Relaxed structures: I-42d CuAlS2(101) on R-3m YOF(0001)

3 cells of CuAlS2(101) on 8 of YOF(0001), with [11-1] along [10-10]; the film is strained by +5.0% and +2.1% in the plane and −3.3% along its normal. The learned potential PET-MAD placed the film on the substrate, for up to three pairs of terminations. DFT then relaxed up to 6 Å on each side of the interface, with the rest of the substrate held and the rest of the film rigid, and the same atoms of each slab alone.

The interface (24 Al, 24 Cu, 48 F, 48 O, 48 S and 48 Y atoms), relaxed in r2SCAN+rVV10:
240
Lattice="0 6.5576 0 -15.1441 0 0 0 0 50.4" pbc="T T F"
F -13.249 1.097 6.912
F -9.463 1.097 6.912
F -5.676 1.097 6.912
F -1.89 1.097 6.912
F -15.142 4.375 6.912
F -11.356 4.375 6.912
F -7.569 4.375 6.912
F -3.784 4.375 6.912
Y -11.358 2.186 7.974
Y -7.572 2.186 7.974
Y -3.786 2.186 7.974
Y 0 2.186 7.974
Y -13.251 5.464 7.974
Y -9.465 5.464 7.974
Y -5.679 5.464 7.974
Y -1.893 5.464 7.974
O -15.143 0 8.545
O -11.357 0 8.545
O -7.571 0 8.545
O -3.784 0 8.545
O -13.25 3.279 8.545
O -9.464 3.279 8.545
O -5.678 3.279 8.545
O -1.891 3.279 8.545
O -11.358 2.186 10.23
O -7.572 2.186 10.23
O -3.785 2.186 10.23
O 0.001 2.186 10.23
O -13.251 5.465 10.23
O -9.464 5.465 10.23
O -5.678 5.465 10.23
O -1.892 5.465 10.23
Y -11.359 0.001 10.793
Y -7.573 0.001 10.793
Y -3.787 0.001 10.793
Y -0.001 0.001 10.793
Y -13.252 3.279 10.793
Y -9.466 3.279 10.793
Y -5.68 3.279 10.793
Y -1.894 3.279 10.793
F -13.251 1.093 11.852
F -9.465 1.093 11.852
F -5.679 1.093 11.852
F -1.893 1.093 11.852
F -11.358 4.372 11.852
F -7.572 4.372 11.852
F -3.786 4.372 11.852
F 0 4.372 11.852
F -11.358 0 13.209
F -7.572 0 13.209
F -3.786 0 13.209
F 0 0 13.209
F -13.251 3.279 13.209
F -9.465 3.279 13.209
F -5.679 3.279 13.209
F -1.893 3.279 13.209
Y -13.251 1.093 14.255
Y -9.465 1.093 14.255
Y -5.679 1.093 14.255
Y -1.893 1.093 14.255
Y -11.358 4.372 14.255
Y -7.572 4.372 14.255
Y -3.786 4.372 14.255
Y 0 4.372 14.255
O -11.358 2.186 14.81
O -7.572 2.186 14.81
O -3.786 2.186 14.81
O 0 2.186 14.81
O -13.251 5.465 14.81
O -9.465 5.465 14.81
O -5.679 5.465 14.81
O -1.893 5.465 14.81
O -13.251 1.093 16.527
O -9.465 1.093 16.527
O -5.679 1.093 16.527
O -1.893 1.093 16.527
O -11.358 4.372 16.527
O -7.572 4.372 16.527
O -3.786 4.372 16.527
O 0 4.372 16.527
Y -11.358 2.186 17.083
Y -7.572 2.186 17.083
Y -3.786 2.186 17.083
Y 0 2.186 17.083
Y -13.251 5.465 17.083
Y -9.465 5.465 17.083
Y -5.679 5.465 17.083
Y -1.893 5.465 17.083
F -11.358 0 18.129
F -7.572 0 18.129
F -3.786 0 18.129
F 0 0 18.129
F -13.251 3.279 18.129
F -9.465 3.279 18.129
F -5.679 3.279 18.129
F -1.893 3.279 18.129
F -11.345 2.198 19.508
F -7.559 2.167 19.476
F -3.789 2.191 19.485
F -0.025 2.182 19.488
F -13.258 5.465 19.477
F -9.457 5.474 19.473
F -5.677 5.479 19.521
F -1.891 5.463 19.498
Y -11.357 0.035 20.52
Y -13.226 3.294 20.549
Y -9.504 3.272 20.53
Y -5.683 3.31 20.548
Y -1.883 3.265 20.527
Y -7.529 6.537 20.531
Y -0.029 6.551 20.518
Y -3.796 0.008 20.573
O -13.286 1.09 21.048
O -9.39 1.062 21.093
O -1.942 1.089 21.124
O -5.661 1.169 21.127
O -15.11 4.35 21.105
O -7.638 4.314 21.069
O -3.764 4.369 21.098
O -11.349 4.458 21.079
O -0.074 6.541 22.743
O -11.353 0.153 22.799
O -9.638 3.201 22.838
O -13.121 3.267 22.803
O -1.872 3.287 22.766
O -7.423 6.442 22.786
O -5.681 3.438 22.86
O -3.858 6.506 22.864
Y -9.34 1.008 23.306
Y -13.351 1.072 23.306
Y -7.722 4.285 23.335
Y -3.68 4.34 23.349
Y -15.113 4.373 23.346
Y -1.903 1.093 23.404
Y -5.659 1.211 23.379
Y -11.389 4.541 23.371
F -7.595 2.088 24.166
F -15.078 2.231 24.159
F -13.32 5.514 24.243
F -9.448 5.523 24.241
F -3.783 2.201 24.295
F -1.887 5.458 24.443
F -12.409 1.495 25.371
F -7.435 4.076 25.547
S -5.923 6.517 26.107
S -11.3 4.195 26.248
S -1.475 1.986 26.452
Al -11.768 2.122 26.855
Al -6.634 4.553 26.969
S -9.846 0.982 27.158
S -4.783 3.289 27.228
S -14.926 5.268 27.19
Al -1.467 0.103 27.519
Al -5.176 1.163 27.827
Al -10.255 5.408 27.809
Al -0.226 3.158 27.887
S -13.4 2.08 28.438
S -8.303 4.378 28.479
S -3.379 6.412 28.576
Cu -8.765 2.108 28.911
Cu -13.82 6.403 28.921
Cu -3.733 4.175 29.068
S -6.725 1.096 29.525
S -11.772 5.423 29.55
S -1.693 3.225 29.641
Cu -2.182 1.003 30.157
Cu -12.294 3.231 30.155
Cu -7.224 5.488 30.195
S -10.3 2.127 30.713
S -0.197 6.473 30.734
S -5.295 4.309 30.773
Al -5.792 2.153 31.305
Al -0.723 4.336 31.347
Al -10.826 6.534 31.295
S -3.829 1.068 31.859
S -13.925 3.254 31.859
S -8.877 5.44 31.859
Al -14.35 1.081 32.429
Al -9.302 3.267 32.429
Al -4.253 5.453 32.429
S -12.383 0.008 32.979
S -7.335 2.194 32.979
S -2.287 4.38 32.979
Cu -2.704 2.17 33.576
Cu -12.801 4.356 33.576
Cu -7.753 6.542 33.576
S -0.715 1.08 34.138
S -10.811 3.266 34.138
S -5.763 5.452 34.138
Cu -11.275 1.068 34.73
Cu -6.227 3.253 34.73
Cu -1.179 5.439 34.73
S -4.269 2.116 35.304
S -14.365 4.302 35.304
S -9.317 6.487 35.304
Al -14.847 2.139 35.872
Al -9.799 4.325 35.872
Al -4.751 6.511 35.872
S -12.899 1.032 36.413
S -7.851 3.218 36.413
S -2.803 5.404 36.413
Al -8.275 1.045 36.983
Al -3.227 3.231 36.983
Al -13.323 5.417 36.983
S -1.26 2.158 37.533
S -11.357 4.343 37.533
S -6.309 6.529 37.533
Cu -11.774 2.134 38.13
Cu -6.726 4.32 38.13
Cu -1.678 6.506 38.13
S -9.784 1.044 38.692
S -4.736 3.23 38.692
S -14.832 5.416 38.692
Cu -5.249 1.061 39.329
Cu -0.201 3.247 39.329
Cu -10.297 5.433 39.329
S -13.363 2.133 39.82
S -8.315 4.319 39.82
S -3.267 6.505 39.82
Al -8.829 2.179 40.415
Al -3.781 4.365 40.415
Al -13.877 6.55 40.415
S -6.912 1.037 40.961
S -1.863 3.223 40.961
S -11.96 5.409 40.961
Al -2.336 1.052 41.611
Al -12.432 3.238 41.611
Al -7.384 5.424 41.611
S -10.456 2.063 42.034
S -5.408 4.249 42.034
S -0.36 6.435 42.034
Cu -5.276 1.893 42.234
Cu -0.228 4.079 42.234
Cu -10.324 6.265 42.234
Cu -14.556 1.59 42.89
Cu -9.507 3.776 42.89
Cu -4.459 5.962 42.89
S -3.54 1.227 43.462
S -13.636 3.413 43.462
S -8.588 5.598 43.462

The strained slab of I-42d CuAlS2(101) alone (24 Al, 24 Cu and 48 S atoms), relaxed in r2SCAN+rVV10:
96
Lattice="0 6.5576 0 -15.1441 0 0 0 0 30.24" pbc="T T F"
S -1.196 2.108 6.486
S -11.292 4.293 6.486
S -6.244 6.479 6.487
S -9.861 1.036 7.485
S -4.812 3.222 7.485
S -14.909 5.408 7.484
Al -1.433 0.296 7.642
Al -11.529 2.482 7.642
Al -6.481 4.668 7.642
Al -5.295 1.107 8.084
Al -0.247 3.293 8.083
Al -10.343 5.478 8.083
S -13.444 2.13 8.724
S -8.396 4.316 8.725
S -3.347 6.502 8.725
Cu -8.791 2.082 9.252
Cu -3.742 4.268 9.252
Cu -13.838 6.454 9.252
S -6.752 1.098 9.865
S -1.704 3.284 9.865
S -11.8 5.47 9.865
Cu -2.208 1.066 10.38
Cu -12.305 3.252 10.38
Cu -7.256 5.438 10.38
S -10.326 2.157 11.027
S -5.278 4.343 11.027
S -0.23 6.529 11.027
Al -10.829 0.002 11.594
Al -5.781 2.188 11.594
Al -0.733 4.374 11.594
S -3.826 1.107 12.133
S -13.922 3.293 12.133
S -8.874 5.479 12.133
Al -14.346 1.12 12.703
Al -9.298 3.306 12.703
Al -4.25 5.492 12.703
S -12.38 0.047 13.253
S -7.332 2.233 13.253
S -2.284 4.419 13.253
Cu -7.749 0.024 13.85
Cu -2.701 2.209 13.85
Cu -12.797 4.395 13.85
S -0.711 1.119 14.412
S -10.807 3.305 14.412
S -5.76 5.491 14.412
Cu -11.271 1.107 15.004
Cu -6.223 3.293 15.004
Cu -1.175 5.479 15.004
S -4.266 2.155 15.578
S -14.362 4.341 15.578
S -9.314 6.527 15.578
Al -14.843 2.178 16.146
Al -9.795 4.364 16.146
Al -4.747 6.55 16.146
S -12.895 1.071 16.687
S -7.847 3.257 16.687
S -2.799 5.443 16.687
Al -8.272 1.084 17.257
Al -3.224 3.27 17.257
Al -13.32 5.456 17.257
S -6.305 0.011 17.807
S -1.257 2.197 17.807
S -11.353 4.383 17.807
Cu -11.771 2.173 18.404
Cu -6.723 4.359 18.404
Cu -1.675 6.545 18.404
S -9.781 1.083 18.966
S -4.733 3.269 18.966
S -14.829 5.455 18.966
Cu -5.246 1.1 19.603
Cu -0.198 3.286 19.603
Cu -10.294 5.472 19.603
S -13.36 2.172 20.095
S -8.312 4.358 20.095
S -3.264 6.544 20.095
Al -13.874 0.032 20.689
Al -8.826 2.218 20.689
Al -3.778 4.404 20.689
S -6.908 1.076 21.235
S -1.86 3.262 21.235
S -11.956 5.448 21.235
Al -2.333 1.092 21.885
Al -12.429 3.277 21.885
Al -7.38 5.463 21.885
S -10.452 2.103 22.308
S -5.404 4.288 22.308
S -0.356 6.474 22.308
Cu -5.273 1.932 22.508
Cu -0.225 4.118 22.508
Cu -10.321 6.304 22.508
Cu -14.552 1.629 23.164
Cu -9.504 3.815 23.164
Cu -4.456 6.001 23.164
S -3.537 1.266 23.736
S -13.633 3.452 23.736
S -8.585 5.638 23.736

The interface (24 Al, 24 Cu, 48 F, 48 O, 48 S and 48 Y atoms), relaxed in r2SCAN+rVV10:
240
Lattice="0 6.5576 0 -15.1441 0 0 0 0 50.4" pbc="T T F"
F -13.249 1.097 6.834
F -9.463 1.097 6.834
F -5.676 1.097 6.834
F -1.89 1.097 6.834
F -15.142 4.375 6.834
F -11.356 4.375 6.834
F -7.569 4.375 6.834
F -3.784 4.375 6.834
Y -11.358 2.186 7.897
Y -7.572 2.186 7.897
Y -3.786 2.186 7.897
Y 0 2.186 7.897
Y -13.251 5.464 7.897
Y -9.465 5.464 7.897
Y -5.679 5.464 7.897
Y -1.893 5.464 7.897
O -15.143 0 8.468
O -11.357 0 8.468
O -7.571 0 8.468
O -3.784 0 8.468
O -13.25 3.279 8.468
O -9.464 3.279 8.468
O -5.678 3.279 8.468
O -1.891 3.279 8.468
O -11.358 2.186 10.153
O -7.572 2.186 10.153
O -3.785 2.186 10.153
O 0.001 2.186 10.153
O -13.251 5.465 10.153
O -9.464 5.465 10.153
O -5.678 5.465 10.153
O -1.892 5.465 10.153
Y -11.359 0.001 10.716
Y -7.573 0.001 10.716
Y -3.787 0.001 10.716
Y -0.001 0.001 10.716
Y -13.252 3.279 10.716
Y -9.466 3.279 10.716
Y -5.68 3.279 10.716
Y -1.894 3.279 10.716
F -13.251 1.093 11.775
F -9.465 1.093 11.775
F -5.679 1.093 11.775
F -1.893 1.093 11.775
F -11.358 4.372 11.775
F -7.572 4.372 11.775
F -3.786 4.372 11.775
F 0 4.372 11.775
F -11.358 0 13.131
F -7.572 0 13.131
F -3.786 0 13.131
F 0 0 13.131
F -13.251 3.279 13.131
F -9.465 3.279 13.131
F -5.679 3.279 13.131
F -1.893 3.279 13.131
Y -13.251 1.093 14.178
Y -9.465 1.093 14.178
Y -5.679 1.093 14.178
Y -1.893 1.093 14.178
Y -11.358 4.372 14.178
Y -7.572 4.372 14.178
Y -3.786 4.372 14.178
Y 0 4.372 14.178
O -11.358 2.186 14.733
O -7.572 2.186 14.733
O -3.786 2.186 14.733
O 0 2.186 14.733
O -13.251 5.465 14.733
O -9.465 5.465 14.733
O -5.679 5.465 14.733
O -1.893 5.465 14.733
O -13.251 1.093 16.45
O -9.465 1.093 16.45
O -5.679 1.093 16.45
O -1.893 1.093 16.45
O -11.358 4.372 16.45
O -7.572 4.372 16.45
O -3.786 4.372 16.45
O 0 4.372 16.45
Y -11.358 2.186 17.006
Y -7.572 2.186 17.006
Y -3.786 2.186 17.006
Y 0 2.186 17.006
Y -13.251 5.465 17.006
Y -9.465 5.465 17.006
Y -5.679 5.465 17.006
Y -1.893 5.465 17.006
F -11.358 0 18.052
F -7.572 0 18.052
F -3.786 0 18.052
F 0 0 18.052
F -13.251 3.279 18.052
F -9.465 3.279 18.052
F -5.679 3.279 18.052
F -1.893 3.279 18.052
F -11.351 2.188 19.416
F -7.572 2.178 19.414
F -3.792 2.178 19.418
F -0.001 2.19 19.418
F -13.246 5.465 19.414
F -9.468 5.47 19.427
F -5.678 5.468 19.412
F -1.895 5.454 19.412
Y -15.137 0.011 20.466
Y -11.364 0.008 20.458
Y -13.251 3.27 20.463
Y -9.45 3.293 20.471
Y -5.686 3.273 20.462
Y -1.897 3.267 20.451
Y -7.574 6.541 20.473
Y -3.79 6.549 20.458
O -13.245 1.098 21.018
O -9.459 1.11 21.036
O -5.694 1.086 21.039
O -1.897 1.069 21.012
O -15.139 4.385 21.022
O -11.368 4.364 21.03
O -7.554 4.363 21.016
O -3.792 4.365 21.019
O -15.117 0.044 22.728
O -11.377 0.007 22.69
O -13.272 3.249 22.735
O -1.896 3.239 22.665
O -9.428 3.341 22.726
O -5.684 3.281 22.724
O -7.591 6.499 22.734
O -3.794 6.554 22.708
Y -0.004 4.38 23.246
Y -13.22 1.082 23.306
Y -9.464 1.113 23.265
Y -5.684 1.077 23.278
Y -1.917 1.082 23.273
Y -11.376 4.376 23.266
Y -7.535 4.351 23.326
Y -3.772 4.356 23.262
F -11.238 2.225 24.248
F -1.833 5.375 24.172
F -7.568 2.082 24.294
F -3.802 2.222 24.329
F -0.173 2.244 24.438
F -13.255 5.443 24.35
F -5.631 5.497 24.381
F -9.677 5.575 24.454
S -13.077 1.876 26.473
S -7.931 4.128 26.467
S -2.964 6.396 26.478
Cu -15.122 2.515 26.664
Cu -9.948 4.881 26.653
Cu -4.985 0.357 26.842
Cu -13.616 0.053 27.62
Cu -8.605 2.343 27.59
Cu -3.522 4.553 27.604
S -11.813 5.145 27.723
S -6.844 0.814 27.788
S -1.761 3.02 27.765
Al -12.319 2.941 28.243
Al -2.226 0.82 28.305
Al -7.256 5.157 28.291
S -10.351 1.864 28.858
S -5.285 4.07 28.878
S -0.261 6.258 28.88
Al -5.671 1.894 29.439
Al -0.612 4.079 29.431
Al -10.716 6.237 29.417
S -3.716 0.862 30.037
S -13.79 3.052 29.999
S -8.755 5.216 30.018
Cu -14.237 0.826 30.544
Cu -9.205 2.989 30.539
Cu -4.137 5.186 30.558
S -7.182 1.968 31.144
S -2.122 4.149 31.144
S -12.22 6.337 31.133
Cu -2.624 1.983 31.735
Cu -12.72 4.169 31.735
Cu -7.672 6.355 31.735
S -0.666 0.845 32.308
S -10.762 3.031 32.308
S -5.715 5.217 32.308
Al -11.244 0.868 32.877
Al -6.196 3.054 32.877
Al -1.148 5.24 32.877
S -4.248 1.947 33.417
S -14.344 4.133 33.417
S -9.296 6.319 33.417
Al -14.769 1.96 33.987
Al -9.721 4.146 33.987
Al -4.673 6.332 33.987
S -12.802 0.887 34.537
S -7.754 3.073 34.537
S -2.706 5.259 34.537
Cu -8.172 0.863 35.134
Cu -3.124 3.049 35.134
Cu -13.22 5.235 35.134
S -1.134 1.959 35.696
S -11.23 4.145 35.696
S -6.182 6.331 35.696
Cu -11.694 1.947 36.289
Cu -6.646 4.133 36.289
Cu -1.598 6.318 36.289
S -9.736 0.809 36.862
S -4.688 2.995 36.862
S -14.784 5.181 36.862
Al -5.17 0.832 37.43
Al -0.122 3.018 37.43
Al -10.218 5.204 37.43
S -13.318 1.911 37.971
S -8.27 4.097 37.971
S -3.222 6.283 37.971
Al -8.694 1.924 38.541
Al -3.646 4.11 38.541
Al -13.742 6.296 38.541
S -6.734 0.868 39.085
S -1.686 3.054 39.085
S -11.782 5.24 39.085
Cu -2.083 0.863 39.76
Cu -12.179 3.048 39.76
Cu -7.131 5.234 39.76
S -10.194 1.935 40.245
S -5.146 4.121 40.245
S -0.098 6.307 40.245
Cu -5.783 1.924 40.919
Cu -0.735 4.11 40.919
Cu -10.831 6.296 40.919
S -3.752 0.836 41.363
S -13.848 3.022 41.363
S -8.8 5.208 41.363
Al -14.264 0.82 42.028
Al -9.216 3.006 42.028
Al -4.168 5.192 42.028
Al -2.163 1.989 42.425
Al -12.259 4.175 42.425
Al -7.211 6.361 42.425
S -7.294 1.994 42.666
S -2.246 4.18 42.666
S -12.342 6.365 42.666
S -0.67 0.946 43.594
S -10.766 3.131 43.594
S -5.718 5.317 43.594

The strained slab of I-42d CuAlS2(101) alone (24 Al, 24 Cu and 48 S atoms), relaxed in r2SCAN+rVV10:
96
Lattice="0 6.5576 0 -15.1441 0 0 0 0 30.24" pbc="T T F"
S -13.018 1.95 6.517
S -7.969 4.136 6.517
S -2.921 6.322 6.517
Cu -4.905 0.341 7.034
Cu -15.001 2.527 7.034
Cu -9.953 4.713 7.034
Cu -13.645 0.198 7.742
Cu -8.596 2.384 7.741
Cu -3.549 4.57 7.742
S -6.816 0.792 7.913
S -1.768 2.978 7.913
S -11.864 5.164 7.913
Al -2.227 0.75 8.372
Al -12.323 2.936 8.372
Al -7.275 5.122 8.372
S -10.349 1.858 9
S -5.301 4.044 9
S -0.253 6.23 9
Al -5.665 1.865 9.574
Al -0.617 4.051 9.574
Al -10.713 6.237 9.574
S -3.696 0.839 10.142
S -13.792 3.025 10.142
S -8.744 5.211 10.142
Cu -14.242 0.803 10.672
Cu -9.194 2.988 10.672
Cu -4.146 5.174 10.672
S -7.178 1.951 11.276
S -2.13 4.137 11.276
S -12.226 6.322 11.276
Cu -2.623 1.967 11.864
Cu -12.719 4.153 11.864
Cu -7.671 6.339 11.864
S -0.665 0.829 12.437
S -10.761 3.015 12.437
S -5.713 5.201 12.437
Al -11.243 0.853 13.005
Al -6.195 3.038 13.005
Al -1.147 5.224 13.005
S -4.247 1.931 13.546
S -14.343 4.117 13.546
S -9.295 6.303 13.546
Al -14.767 1.944 14.116
Al -9.719 4.13 14.116
Al -4.671 6.316 14.116
S -12.801 0.871 14.666
S -7.753 3.057 14.666
S -2.705 5.243 14.666
Cu -8.17 0.847 15.263
Cu -3.122 3.033 15.263
Cu -13.218 5.219 15.263
S -1.133 1.943 15.825
S -11.229 4.129 15.825
S -6.181 6.315 15.825
Cu -11.693 1.931 16.418
Cu -6.644 4.117 16.418
Cu -1.597 6.303 16.418
S -9.735 0.793 16.991
S -4.687 2.979 16.991
S -14.783 5.165 16.991
Al -5.168 0.816 17.559
Al -0.12 3.002 17.559
Al -10.216 5.188 17.559
S -13.316 1.895 18.1
S -8.268 4.081 18.1
S -3.22 6.267 18.1
Al -8.693 1.908 18.67
Al -3.645 4.094 18.67
Al -13.741 6.28 18.67
S -6.733 0.852 19.214
S -1.685 3.038 19.214
S -11.781 5.224 19.214
Cu -2.081 0.847 19.889
Cu -12.177 3.033 19.889
Cu -7.129 5.218 19.889
S -10.193 1.919 20.374
S -5.144 4.105 20.374
S -0.097 6.291 20.374
Cu -5.781 1.908 21.048
Cu -0.733 4.094 21.048
Cu -10.829 6.28 21.048
S -3.751 0.821 21.492
S -13.847 3.006 21.492
S -8.799 5.192 21.492
Al -14.263 0.805 22.157
Al -9.215 2.99 22.157
Al -4.167 5.176 22.157
Al -2.161 1.973 22.554
Al -12.257 4.159 22.554
Al -7.209 6.345 22.554
S -7.293 1.978 22.794
S -2.245 4.164 22.794
S -12.341 6.35 22.794
S -0.668 0.93 23.723
S -10.764 3.116 23.723
S -5.716 5.301 23.723
